Relaxed structures from a DFT study of these cases:
- the reaction C6H6N* + H2 → aniline + H* at a full inhibitor layer of aniline (bound by aniline → C6H6N* + ½ H2; 2.6 per nm²) on bare Mo(110)
- H2 adsorbed on a full inhibitor layer of aniline (bound by aniline → C6H6N* + ½ H2; 2.6 per nm²) on bare Mo(110)

They can include metastable forms and reference structures, such as a clean host or a free molecule. Learned potentials proposed many of the starting structures, and made any amorphous part.

A slab (C18H19Mo88N3), relaxed in r2SCAN+rVV10 with the first 44 atoms held:
128
Lattice="12.9631 0 0 -6.1003 11.8623 0 0 0 25" pbc="T T F"
Mo 6.482 0 6
Mo 9.15 0.539 6
Mo 11.819 1.078 6
Mo 1.525 1.618 6
Mo 4.194 2.157 6
Mo 6.863 2.696 6
Mo 9.532 3.235 6
Mo -0.762 3.774 6
Mo 1.906 4.314 6
Mo 4.575 4.853 6
Mo 7.244 5.392 6
Mo -3.05 5.931 6
Mo -0.381 6.47 6
Mo 2.288 7.01 6
Mo 4.957 7.549 6
Mo 7.625 8.088 6
Mo -2.669 8.627 6
Mo 0 9.166 6
Mo 2.669 9.706 6
Mo 5.338 10.245 6
Mo -4.957 10.784 6
Mo -2.288 11.323 6
Mo 0 0 8.223
Mo 2.669 0.539 8.223
Mo 5.338 1.078 8.223
Mo 8.007 1.618 8.223
Mo 10.676 2.157 8.223
Mo 0.381 2.696 8.223
Mo 3.05 3.235 8.223
Mo 5.719 3.774 8.223
Mo 8.388 4.314 8.223
Mo -1.906 4.853 8.223
Mo 0.763 5.392 8.223
Mo 3.431 5.931 8.223
Mo 6.1 6.47 8.223
Mo 8.769 7.01 8.223
Mo -1.525 7.549 8.223
Mo 1.144 8.088 8.223
Mo 3.813 8.627 8.223
Mo 6.482 9.166 8.223
Mo -3.813 9.706 8.223
Mo -1.144 10.245 8.223
Mo 1.525 10.784 8.223
Mo 4.194 11.323 8.223
Mo 11.837 1.069 10.45
Mo 1.528 1.592 10.387
Mo 9.539 3.222 10.433
Mo 4.583 4.871 10.438
Mo 4.927 7.56 10.409
Mo -2.683 8.607 10.446
Mo -0.003 9.147 10.436
Mo 2.664 9.727 10.45
Mo -4.942 10.785 10.45
Mo 6.483 0.02 10.451
Mo 9.18 0.54 10.456
Mo 4.204 2.156 10.48
Mo 6.873 2.676 10.455
Mo -0.795 3.798 10.452
Mo 1.911 4.313 10.454
Mo 7.233 5.405 10.465
Mo 9.89 5.953 10.49
Mo -0.394 6.457 10.476
Mo 2.279 7.01 10.464
Mo 7.616 8.067 10.481
Mo 5.357 10.25 10.474
Mo -2.291 11.34 10.463
Mo 0.502 2.685 12.509
Mo -1.093 10.253 12.541
Mo 2.73 0.558 12.626
Mo 3.025 3.292 12.581
Mo 5.675 3.794 12.642
Mo 8.47 4.265 12.609
Mo -1.867 4.826 12.613
Mo 3.413 5.951 12.561
Mo 1.172 8.072 12.558
Mo 3.785 8.607 12.593
Mo 6.401 9.129 12.563
Mo 1.561 10.778 12.566
Mo 4.148 11.355 12.624
Mo 0.045 0.021 12.72
Mo 8.002 1.585 12.666
Mo 10.77 2.147 12.71
Mo 0.73 5.454 12.713
Mo 6.075 6.494 12.654
Mo -1.544 7.612 12.719
Mo -3.868 9.694 12.654
Mo 5.37 1.068 12.788
Mo 8.709 7.008 12.827
H 5.718 10.579 13.562
N -2.056 11.797 14.335
N -0.594 4.715 14.364
N 7.221 6.139 14.41
C -2.324 10.374 14.499
C -0.517 3.298 14.567
C 7.058 4.715 14.565
C 0.802 2.717 14.685
C -1.25 9.401 14.716
C 0.891 1.271 14.792
C 6.773 1.848 14.792
C 8.095 2.461 14.807
C 5.602 2.714 14.813
C 8.234 3.915 14.796
C 5.752 4.146 14.817
C -3.984 8.55 14.821
C -3.675 9.957 14.806
C 12.705 0.462 14.949
C 11.387 1.074 14.866
C 11.267 2.509 14.865
C -2.915 7.555 14.851
C -1.551 8.01 14.94
H 1.846 0.876 15.128
H 1.601 3.337 15.091
H -0.286 9.759 15.065
H 4.143 0.392 15.246
H 4.962 4.775 15.209
H -0.786 5.25 15.21
H 10.567 0.494 15.288
H 6.697 0.9 15.314
H 4.686 2.339 15.261
H 9.053 4.387 15.332
H -3.133 6.598 15.313
H 7.024 6.651 15.268
H 8.033 8.302 15.286
H -4.345 10.651 15.292
H 8.839 1.897 15.356
H 10.445 3.001 15.364
H -0.827 7.418 15.487
H 6.691 11.373 15.459

A slab (C18H19Mo88N3), relaxed in r2SCAN+rVV10 with the first 44 atoms held:
128
Lattice="12.9631 0 0 -6.1003 11.8623 0 0 0 25" pbc="T T F"
Mo 6.482 0 6
Mo 9.15 0.539 6
Mo 11.819 1.078 6
Mo 1.525 1.618 6
Mo 4.194 2.157 6
Mo 6.863 2.696 6
Mo 9.532 3.235 6
Mo -0.762 3.774 6
Mo 1.906 4.314 6
Mo 4.575 4.853 6
Mo 7.244 5.392 6
Mo -3.05 5.931 6
Mo -0.381 6.47 6
Mo 2.288 7.01 6
Mo 4.956 7.549 6
Mo 7.625 8.088 6
Mo -2.669 8.627 6
Mo 0 9.166 6
Mo 2.669 9.706 6
Mo 5.338 10.245 6
Mo -4.956 10.784 6
Mo -2.288 11.323 6
Mo 0 0 8.223
Mo 2.669 0.539 8.223
Mo 5.338 1.078 8.223
Mo 8.007 1.618 8.223
Mo 10.676 2.157 8.223
Mo 0.381 2.696 8.223
Mo 3.05 3.235 8.223
Mo 5.719 3.774 8.223
Mo 8.388 4.314 8.223
Mo -1.906 4.853 8.223
Mo 0.763 5.392 8.223
Mo 3.431 5.931 8.223
Mo 6.1 6.47 8.223
Mo 8.769 7.01 8.223
Mo -1.525 7.549 8.223
Mo 1.144 8.088 8.223
Mo 3.813 8.627 8.223
Mo 6.482 9.166 8.223
Mo -3.813 9.706 8.223
Mo -1.144 10.245 8.223
Mo 1.525 10.784 8.223
Mo 4.194 11.323 8.223
Mo 11.835 1.07 10.422
Mo 1.529 1.59 10.38
Mo 6.867 2.68 10.446
Mo 9.531 3.23 10.438
Mo -0.798 3.795 10.45
Mo 4.58 4.875 10.44
Mo 4.931 7.569 10.415
Mo -2.673 8.605 10.445
Mo 0.003 9.144 10.447
Mo -4.932 10.78 10.438
Mo 6.489 0.033 10.469
Mo 9.181 0.549 10.465
Mo 4.199 2.151 10.475
Mo 1.91 4.305 10.457
Mo 7.228 5.414 10.455
Mo 9.893 5.967 10.469
Mo -0.39 6.45 10.479
Mo 2.273 7 10.477
Mo 7.607 8.082 10.492
Mo 2.666 9.733 10.458
Mo 5.355 10.25 10.48
Mo -2.287 11.332 10.461
Mo 0.507 2.659 12.52
Mo -1.098 10.239 12.545
Mo 2.729 0.544 12.622
Mo 3.037 3.264 12.577
Mo 5.655 3.796 12.629
Mo 8.456 4.294 12.55
Mo -1.863 4.819 12.605
Mo 3.404 5.938 12.562
Mo 1.162 8.047 12.581
Mo 3.814 8.638 12.616
Mo 6.408 9.162 12.585
Mo -3.879 9.678 12.645
Mo 1.619 10.797 12.588
Mo 4.208 11.382 12.625
Mo 8.001 1.62 12.73
Mo 10.771 2.142 12.693
Mo 0.724 5.422 12.729
Mo 6.082 6.508 12.652
Mo -1.543 7.598 12.728
Mo -6.055 11.854 12.654
Mo 5.364 1.038 12.768
Mo 8.724 6.965 12.82
H 2.192 9.21 13.731
N -2.072 11.758 14.322
N -0.654 4.604 14.373
N 7.276 6.022 14.383
C -0.599 3.174 14.548
C 7.06 4.599 14.538
C -2.345 10.336 14.489
C 0.72 2.594 14.698
C -1.266 9.366 14.708
C 11.322 0.918 14.756
C 0.826 1.145 14.754
C 6.625 1.75 14.823
C 11.182 2.368 14.827
C 5.503 2.681 14.806
C 8.178 3.711 14.755
C 5.728 4.101 14.804
C -2.927 7.522 14.846
C -4 8.514 14.815
C -3.694 9.921 14.803
C 12.642 0.311 14.869
C 7.971 2.281 14.905
C -1.564 7.978 14.946
H -0.3 9.728 15.05
H 1.777 0.759 15.109
H 1.499 3.206 15.149
H 4.161 0.35 15.229
H 10.5 0.328 15.167
H 4.554 2.358 15.225
H 9.084 4.158 15.151
H 4.978 4.774 15.2
H -0.821 5.126 15.232
H 6.474 0.794 15.312
H 7.163 6.519 15.267
H -3.142 6.562 15.305
H 8.016 8.262 15.278
H -4.361 10.612 15.296
H 10.377 2.811 15.396
H 6.62 11.212 15.365
H 8.677 1.716 15.502
H -0.843 7.388 15.498

A slab (C24H24Mo88N4), relaxed in r2SCAN+rVV10 with the first 44 atoms held:
140
Lattice="12.9631 0 0 -6.1003 11.8623 0 0 0 25" pbc="T T F"
Mo 6.482 0 6
Mo 9.15 0.539 6
Mo 11.819 1.078 6
Mo 1.525 1.618 6
Mo 4.194 2.157 6
Mo 6.863 2.696 6
Mo 9.532 3.235 6
Mo -0.762 3.774 6
Mo 1.906 4.314 6
Mo 4.575 4.853 6
Mo 7.244 5.392 6
Mo -3.05 5.931 6
Mo -0.381 6.47 6
Mo 2.288 7.01 6
Mo 4.957 7.549 6
Mo 7.625 8.088 6
Mo -2.669 8.627 6
Mo 0 9.166 6
Mo 2.669 9.706 6
Mo 5.338 10.245 6
Mo -4.957 10.784 6
Mo -2.288 11.323 6
Mo 0 0 8.223
Mo 2.669 0.539 8.223
Mo 5.338 1.078 8.223
Mo 8.007 1.618 8.223
Mo 10.676 2.157 8.223
Mo 0.381 2.696 8.223
Mo 3.05 3.235 8.223
Mo 5.719 3.774 8.223
Mo 8.388 4.314 8.223
Mo -1.906 4.853 8.223
Mo 0.763 5.392 8.223
Mo 3.431 5.931 8.223
Mo 6.1 6.47 8.223
Mo 8.769 7.01 8.223
Mo -1.525 7.549 8.223
Mo 1.144 8.088 8.223
Mo 3.813 8.627 8.223
Mo 6.482 9.166 8.223
Mo -3.813 9.706 8.223
Mo -1.144 10.245 8.223
Mo 1.525 10.784 8.223
Mo 4.194 11.323 8.223
Mo 11.821 1.064 10.439
Mo 1.516 1.598 10.378
Mo 6.866 2.681 10.44
Mo 9.537 3.233 10.438
Mo 4.587 4.856 10.431
Mo 2.289 6.995 10.439
Mo 4.947 7.529 10.378
Mo -2.666 8.612 10.44
Mo 0.006 9.164 10.438
Mo -4.944 10.787 10.43
Mo 6.475 0.043 10.463
Mo 9.173 0.539 10.516
Mo 4.187 2.156 10.476
Mo -0.791 3.8 10.457
Mo 1.917 4.31 10.472
Mo 7.233 5.408 10.457
Mo -3.057 5.974 10.463
Mo -0.359 6.47 10.516
Mo 7.618 8.087 10.476
Mo 2.64 9.731 10.457
Mo 5.348 10.241 10.472
Mo -2.299 11.34 10.457
Mo 0.497 2.657 12.541
Mo 8.464 4.294 12.531
Mo 3.928 8.588 12.541
Mo -1.068 10.225 12.532
Mo 2.71 0.547 12.609
Mo 3.029 3.252 12.574
Mo 5.64 3.765 12.633
Mo -1.857 4.832 12.605
Mo 3.437 5.922 12.642
Mo 6.141 6.479 12.609
Mo 6.461 9.183 12.574
Mo -3.892 9.696 12.633
Mo 1.576 10.764 12.605
Mo -6.094 11.852 12.642
Mo 7.983 1.696 12.742
Mo 10.756 2.135 12.711
Mo -1.55 7.627 12.741
Mo 1.224 8.067 12.711
Mo 5.331 1.03 12.795
Mo 0.707 5.444 12.757
Mo 8.763 6.961 12.795
Mo 4.14 11.375 12.757
N 7.357 5.886 14.34
N -2.174 11.817 14.34
N -0.7 4.608 14.393
N 2.732 10.539 14.392
C 7.079 4.465 14.48
C -2.453 10.396 14.481
C -0.634 3.181 14.561
C 2.798 9.113 14.561
C 0.785 1.147 14.725
C 0.688 2.602 14.707
C 8.168 3.517 14.686
C 4.217 7.078 14.728
C 4.12 8.533 14.707
C -1.364 9.447 14.686
C 11.283 0.934 14.793
C 6.562 1.628 14.843
C 5.475 2.6 14.812
C 5.746 4.014 14.799
C 1.752 6.865 14.793
C -2.97 7.559 14.844
C -4.057 8.531 14.812
C -3.786 9.945 14.799
C 12.599 0.311 14.865
C 7.92 2.114 14.936
C 11.153 2.38 14.851
C 3.068 6.242 14.867
C -1.613 8.045 14.936
C 1.622 8.311 14.851
H 9.098 3.945 15.041
H -0.433 9.876 15.04
H 1.736 0.756 15.072
H 5.167 6.687 15.076
H 4.52 2.321 15.247
H 1.459 3.195 15.195
H -0.913 5.119 15.249
H 7.95 8.252 15.246
H 4.892 9.127 15.193
H 2.517 11.051 15.249
H 3.95 0.417 15.253
H 10.482 0.368 15.262
H 6.369 0.669 15.315
H 5.042 4.692 15.256
H 0.951 6.299 15.261
H 7.382 6.348 15.252
H -3.164 6.6 15.315
H -4.49 10.623 15.255
H 10.359 2.819 15.437
H 3.153 5.306 15.409
H 0.829 8.75 15.439
H 6.584 11.237 15.407
H -0.907 7.495 15.549
H 8.625 1.565 15.551

A slab (C18H19Mo88N3), relaxed in r2SCAN+rVV10 with the first 44 atoms held:
128
Lattice="12.9631 0 0 -6.1003 11.8623 0 0 0 25" pbc="T T F"
Mo 6.482 0 6
Mo 9.15 0.539 6
Mo 11.819 1.078 6
Mo 1.525 1.618 6
Mo 4.194 2.157 6
Mo 6.863 2.696 6
Mo 9.532 3.235 6
Mo -0.762 3.774 6
Mo 1.906 4.314 6
Mo 4.575 4.853 6
Mo 7.244 5.392 6
Mo -3.05 5.931 6
Mo -0.381 6.47 6
Mo 2.288 7.01 6
Mo 4.957 7.549 6
Mo 7.625 8.088 6
Mo -2.669 8.627 6
Mo 0 9.166 6
Mo 2.669 9.706 6
Mo 5.338 10.245 6
Mo -4.957 10.784 6
Mo -2.288 11.323 6
Mo 0 0 8.223
Mo 2.669 0.539 8.223
Mo 5.338 1.078 8.223
Mo 8.007 1.618 8.223
Mo 10.676 2.157 8.223
Mo 0.381 2.696 8.223
Mo 3.05 3.235 8.223
Mo 5.719 3.774 8.223
Mo 8.388 4.314 8.223
Mo -1.906 4.853 8.223
Mo 0.763 5.392 8.223
Mo 3.431 5.931 8.223
Mo 6.1 6.47 8.223
Mo 8.769 7.01 8.223
Mo -1.525 7.549 8.223
Mo 1.144 8.088 8.223
Mo 3.813 8.627 8.223
Mo 6.482 9.166 8.223
Mo -3.813 9.706 8.223
Mo -1.144 10.245 8.223
Mo 1.525 10.784 8.223
Mo 4.194 11.323 8.223
Mo 1.496 1.629 10.409
Mo 6.849 2.675 10.446
Mo 9.529 3.215 10.436
Mo -0.768 3.795 10.449
Mo 4.589 4.854 10.449
Mo 4.96 7.523 10.386
Mo 0.008 9.152 10.432
Mo -4.949 10.802 10.438
Mo 6.458 0.02 10.491
Mo 9.138 0.525 10.476
Mo 11.811 1.078 10.464
Mo 4.184 2.136 10.481
Mo 1.926 4.318 10.474
Mo 7.24 5.409 10.464
Mo -3.049 5.951 10.451
Mo -0.351 6.471 10.457
Mo 2.307 7.001 10.451
Mo 7.635 8.087 10.48
Mo -2.658 8.607 10.455
Mo 2.636 9.728 10.452
Mo 5.343 10.244 10.454
Mo -2.299 11.335 10.467
Mo 8.439 4.321 12.542
Mo 3.933 8.616 12.511
Mo 12.944 0.021 12.56
Mo 10.703 2.141 12.557
Mo 0.354 2.676 12.593
Mo 2.969 3.2 12.563
Mo -1.871 4.847 12.566
Mo 0.714 5.424 12.622
Mo 6.16 6.489 12.625
Mo 6.456 9.224 12.581
Mo -3.858 9.727 12.643
Mo -1.06 10.191 12.613
Mo 1.564 10.756 12.613
Mo 2.643 0.564 12.654
Mo 7.987 1.681 12.718
Mo 5.664 3.763 12.654
Mo 3.476 5.952 12.72
Mo -1.532 7.517 12.664
Mo 1.239 8.078 12.711
Mo 4.161 11.386 12.713
Mo 5.276 1.08 12.827
Mo 8.801 7 12.788
H 2.286 4.649 13.562
N 7.476 5.869 14.335
N 3.786 0.215 14.411
N 2.837 10.65 14.365
C 7.208 4.446 14.501
C 2.914 9.233 14.567
C -2.476 10.654 14.566
C 8.282 3.474 14.719
C 4.234 8.652 14.684
C 5.549 2.622 14.822
C 5.858 4.029 14.806
C 4.321 7.205 14.786
C -2.757 7.787 14.79
C -1.435 8.403 14.802
C -3.93 8.65 14.814
C -1.298 9.857 14.799
C -3.781 10.082 14.817
C 6.618 1.627 14.852
C 7.981 2.082 14.94
C 3.172 6.397 14.948
C 1.854 7.011 14.873
C 1.736 8.445 14.87
H 9.247 3.832 15.066
H 5.276 6.809 15.12
H 5.033 9.27 15.094
H 7.574 6.327 15.245
H -4.572 10.71 15.209
H 2.644 11.185 15.21
H 3.585 0.728 15.268
H 6.4 0.669 15.313
H 4.603 2.373 15.287
H 5.186 4.723 15.289
H 1.035 6.432 15.296
H -2.83 6.839 15.315
H -0.69 7.838 15.348
H 8.119 8.273 15.262
H -0.484 10.329 15.341
H 0.911 8.939 15.362
H 8.706 1.49 15.485
H 3.259 5.446 15.46

A slab (C18H19Mo88N3), relaxed in r2SCAN+rVV10 with the first 44 atoms held:
128
Lattice="12.9631 0 0 -6.1003 11.8623 0 0 0 25" pbc="T T F"
Mo 6.482 0 6
Mo 9.15 0.539 6
Mo 11.819 1.078 6
Mo 1.525 1.618 6
Mo 4.194 2.157 6
Mo 6.863 2.696 6
Mo 9.532 3.235 6
Mo -0.762 3.774 6
Mo 1.906 4.314 6
Mo 4.575 4.853 6
Mo 7.244 5.392 6
Mo -3.05 5.931 6
Mo -0.381 6.47 6
Mo 2.288 7.01 6
Mo 4.956 7.549 6
Mo 7.625 8.088 6
Mo -2.669 8.627 6
Mo 0 9.166 6
Mo 2.669 9.706 6
Mo 5.338 10.245 6
Mo -4.956 10.784 6
Mo -2.288 11.323 6
Mo 0 0 8.223
Mo 2.669 0.539 8.223
Mo 5.338 1.078 8.223
Mo 8.007 1.618 8.223
Mo 10.676 2.157 8.223
Mo 0.381 2.696 8.223
Mo 3.05 3.235 8.223
Mo 5.719 3.774 8.223
Mo 8.388 4.314 8.223
Mo -1.906 4.853 8.223
Mo 0.763 5.392 8.223
Mo 3.431 5.931 8.223
Mo 6.1 6.47 8.223
Mo 8.769 7.01 8.223
Mo -1.525 7.549 8.223
Mo 1.144 8.088 8.223
Mo 3.813 8.627 8.223
Mo 6.482 9.166 8.223
Mo -3.813 9.706 8.223
Mo -1.144 10.245 8.223
Mo 1.525 10.784 8.223
Mo 4.194 11.323 8.223
Mo 1.492 1.637 10.421
Mo 6.855 2.677 10.448
Mo 9.532 3.213 10.438
Mo 4.597 4.851 10.437
Mo 2.302 7.003 10.427
Mo 4.965 7.526 10.378
Mo -2.662 8.61 10.444
Mo 0.002 9.16 10.434
Mo -4.953 10.802 10.435
Mo 6.459 0.03 10.476
Mo 9.139 0.524 10.481
Mo 11.805 1.072 10.469
Mo 4.184 2.149 10.486
Mo -0.766 3.799 10.46
Mo 1.926 4.318 10.482
Mo 7.244 5.402 10.466
Mo -3.042 5.953 10.46
Mo -0.349 6.48 10.464
Mo 7.634 8.082 10.477
Mo 2.636 9.729 10.452
Mo 5.343 10.239 10.46
Mo -2.305 11.343 10.458
Mo 3.944 8.599 12.517
Mo 12.946 0.021 12.563
Mo 2.646 0.558 12.64
Mo 10.705 2.14 12.561
Mo 0.36 2.69 12.614
Mo 2.986 3.254 12.597
Mo 8.435 4.313 12.56
Mo -1.86 4.854 12.564
Mo 3.496 5.948 12.637
Mo 6.168 6.484 12.633
Mo 6.466 9.206 12.585
Mo -3.862 9.719 12.633
Mo -1.074 10.212 12.57
Mo 1.568 10.752 12.61
Mo 7.982 1.667 12.727
Mo 5.642 3.749 12.651
Mo 0.767 5.432 12.66
Mo -1.523 7.54 12.692
Mo 1.242 8.064 12.693
Mo 4.156 11.363 12.724
Mo 5.284 1.046 12.821
Mo 8.806 6.987 12.762
H 1.407 3.809 13.754
N 7.487 5.801 14.319
N 3.818 0.118 14.385
N 2.795 10.549 14.373
C 7.202 4.384 14.499
C -2.47 10.556 14.544
C 2.855 9.12 14.551
C 8.272 3.406 14.721
C 4.268 7.08 14.732
C 4.173 8.534 14.69
C 5.528 2.579 14.819
C 5.846 3.985 14.804
C 1.799 6.872 14.768
C -2.838 7.7 14.809
C 1.672 8.32 14.83
C -3.984 8.599 14.803
C -1.328 9.706 14.776
C -3.793 10.026 14.804
C 6.591 1.579 14.853
C 7.958 2.02 14.949
C 3.115 6.251 14.855
C -1.504 8.265 14.872
H 9.238 3.757 15.073
H 5.218 6.688 15.087
H 4.954 9.139 15.148
H 7.68 6.249 15.218
H 0.977 6.291 15.191
H 8.044 8.254 15.233
H -0.454 10.169 15.224
H -4.558 10.678 15.205
H 2.619 11.069 15.231
H 3.682 0.623 15.261
H 6.366 0.619 15.305
H 4.579 2.336 15.282
H 5.188 4.681 15.303
H -2.957 6.74 15.301
H 3.193 5.289 15.352
H -0.784 7.699 15.449
H 0.864 8.778 15.38
H 8.676 1.418 15.493
